Crystal record: Lu3CP (Cmcm)

This crystal was modelled from Sc3CP (Cmcm; itself a constructed crystal) by replacing Sc by Lu.

The geometry is from r2SCAN (our DFT code, 500 eV cutoff) under symmetry constraints. Values from the hybrid HSE06 (our DFT code), PBEsol (our DFT code) and the machine-learned potential PET-OMAD-S follow a separate relaxation.

Computing times, on virtual CPUs of a shared AMD EPYC server
Method | k-points | One run
r2SCAN (our DFT code) | 9×9×4 | 2.4 min on 1 CPU
PBEsol (our DFT code) | 9×9×4 | 2.1 min on 1 CPU
r2SCAN+SOC (our DFT code) | 9×9×4 | 2 min on 6 CPUs
r2SCAN-L (VASP) | 9×9×4 | not given
HSE06 (our DFT code) | 9×9×4 | 94 s on 12 CPUs
HSE12 (our DFT code) | 9×9×4 | 83 s on 12 CPUs
PET-OMAD-S | n/a | under 1 s on 1 CPU
One run is the wall time to compute the 10-atom cell from scratch, at fixed geometry with those k-points, plus any analysis of its bands, orbitals and charges, which differs between methods.

The formation energy's elemental references include diamond-cubic C and orthorhombic P. HSE06 tends to make a metal's bands too wide and its moments too large, so a GGA is often nearer to measurement. The density of states is a broadened average over interpolated bands, and can be 20% or more from the value at the Fermi level itself.

Property | Method and value
Formation energy (eV/atom) | r2SCAN gives −0.980, HSE06 gives −0.900, PBEsol gives −0.856, PET-OMAD-S gives −0.836
Volume per atom (Å³) | r2SCAN gives 19.01, HSE06 gives 19.36, PBEsol gives 18.39, PET-OMAD-S gives 18.44
Bulk modulus (GPa) | r2SCAN gives 100, HSE06 gives 96, PBEsol gives 103, PET-OMAD-S gives 91
Density of states at E_F (states/eV per atom) | r2SCAN gives 0.65, HSE06 gives 0.47, PBEsol gives 0.74
Shear modulus (GPa) | r2SCAN gives 67, HSE06 gives 68, PBEsol gives 64, PET-OMAD-S gives 56
Debye temperature from elasticity (K) | r2SCAN gives 321, HSE06 gives 323, PBEsol gives 314, PET-OMAD-S gives 293
Highest phonon at Γ (cm⁻¹) | HSE06 gives 453, PBEsol gives 482, PET-OMAD-S gives 466

It has no band gap in r2SCAN, and the states at the Fermi level are mainly Lu d. It has none in HSE06 or HSE12 either.

At 0 K, PBEsol finds no imaginary vibration at the zone centre.

Orthorhombic, Cmcm (No. 63), with a = 3.668 Å, b = 11.552 Å, c = 8.973 Å
C 4a (0, 0, 0)
P 4c (0, 0.2530, 1/4)
Lu 4c (0, 0.0676, 3/4), 8f (0, 0.6299, 0.058)